Relaxed structures: Sc2SeS

One point defect at a time was put into Sc2SeS: S vacancy; Sc vacancy; Se vacancy. The perfect cell has 32 atoms. Its lattice was held, and the atoms relaxed.

A neutral S vacancy in Sc2SeS (P63/mmc), 32-atom cell, relaxed in r2SCAN:
{"group": "P-3m1", "cell": {"a": 7.444, "c": 12.612}, "sites": [["S", "1b", 0, 0, 0.5], ["S", "3e", 0, 0.5, 0], ["S", "3f", 0, 0.5, 0.5], ["Sc", "2d", "1/3", "2/3", 0.1098], ["Sc", "2d", "1/3", "2/3", 0.3895], ["Sc", "6i", 0.1662, 0.3325, 0.6111], ["Sc", "6i", 0.1678, 0.3355, 0.8892], ["Se", "2d", "1/3", "2/3", 0.7531], ["Se", "6i", 0.1661, 0.3321, 0.2491]]}

A neutral S vacancy in Sc2SeS (P63/mmc), 32-atom cell, relaxed in PBEsol:
{"group": "P-3m1", "cell": {"a": 7.336, "c": 12.524}, "sites": [["S", "1b", 0, 0, 0.5], ["S", "3e", 0, 0.5, 0], ["S", "3f", 0, 0.5, 0.5], ["Sc", "2d", "1/3", "2/3", 0.1098], ["Sc", "2d", "1/3", "2/3", 0.3895], ["Sc", "6i", 0.1662, 0.3325, 0.6109], ["Sc", "6i", 0.1683, 0.3365, 0.8888], ["Se", "2d", "1/3", "2/3", 0.753], ["Se", "6i", 0.1661, 0.3321, 0.2491]]}

A neutral Sc vacancy in Sc2SeS (P63/mmc), 32-atom cell, relaxed in r2SCAN:
{"group": "P3m1", "cell": {"a": 7.444, "c": 12.612}, "sites": [["S", "1b", "1/3", "2/3", 0.0029], ["S", "1b", "1/3", "2/3", 0.5015], ["S", "3d", 0.3328, 0.1664, 0.9978], ["S", "3d", 0.3337, 0.1669, 0.5017], ["Sc", "1a", 0, 0, 0.882], ["Sc", "1c", "2/3", "1/3", 0.11], ["Sc", "1c", "2/3", "1/3", 0.3866], ["Sc", "3d", 0.0019, 0.501, 0.6123], ["Sc", "3d", 0.0075, 0.5038, 0.887], ["Sc", "3d", 0.1652, 0.3304, 0.111], ["Sc", "3d", 0.1674, 0.3348, 0.3908], ["Se", "1a", 0, 0, 0.251], ["Se", "1c", "2/3", "1/3", 0.7507], ["Se", "3d", 0.0001, 0.5001, 0.2503], ["Se", "3d", 0.1672, 0.3344, 0.7509]]}

A neutral Sc vacancy in Sc2SeS (P63/mmc), 32-atom cell, relaxed in PBEsol:
{"group": "P3m1", "cell": {"a": 7.336, "c": 12.524}, "sites": [["S", "1b", "1/3", "2/3", 0.0024], ["S", "1b", "1/3", "2/3", 0.5012], ["S", "3d", 0.3298, 0.1649, 0.5032], ["S", "3d", 0.3332, 0.1666, 0.9977], ["Sc", "1a", 0, 0, 0.8832], ["Sc", "1c", "2/3", "1/3", 0.1099], ["Sc", "1c", "2/3", "1/3", 0.3887], ["Sc", "3d", 0.001, 0.5005, 0.6119], ["Sc", "3d", 0.0074, 0.5037, 0.8867], ["Sc", "3d", 0.1653, 0.3306, 0.1108], ["Sc", "3d", 0.167, 0.334, 0.3905], ["Se", "1a", 0, 0, 0.2507], ["Se", "1c", "2/3", "1/3", 0.7506], ["Se", "3d", 0.1662, 0.3323, 0.7499], ["Se", "3d", 0.5002, 0.0005, 0.2504]]}

A neutral Se vacancy in Sc2SeS (P63/mmc), 32-atom cell, relaxed in r2SCAN:
{"group": "P-6m2", "cell": {"a": 7.444, "c": 12.612}, "sites": [["S", "2h", "1/3", "2/3", 0.2494], ["S", "6n", 0.333, 0.1665, 0.2481], ["Sc", "2g", 0, 0, 0.3586], ["Sc", "2i", "2/3", "1/3", 0.1393], ["Sc", "6n", 0.001, 0.5005, 0.3604], ["Sc", "6n", 0.1692, 0.3383, 0.1389], ["Se", "1f", "2/3", "1/3", 0.5], ["Se", "3j", 0.5003, 0.0006, 0], ["Se", "3k", 0.166, 0.3321, 0.5]]}

A neutral Se vacancy in Sc2SeS (P63/mmc), 32-atom cell, relaxed in PBEsol:
{"group": "P-6m2", "cell": {"a": 7.336, "c": 12.524}, "sites": [["S", "2g", 0, 0, 0.2497], ["S", "6n", 0.5004, 0.0007, 0.248], ["Sc", "2h", "1/3", "2/3", 0.1395], ["Sc", "2i", "2/3", "1/3", 0.3588], ["Sc", "6n", 0.1663, 0.3326, 0.3604], ["Sc", "6n", 0.3275, 0.1638, 0.1392], ["Se", "1d", "1/3", "2/3", 0.5], ["Se", "3j", 0.167, 0.3339, 0], ["Se", "3k", 0.3345, 0.1672, 0.5]]}
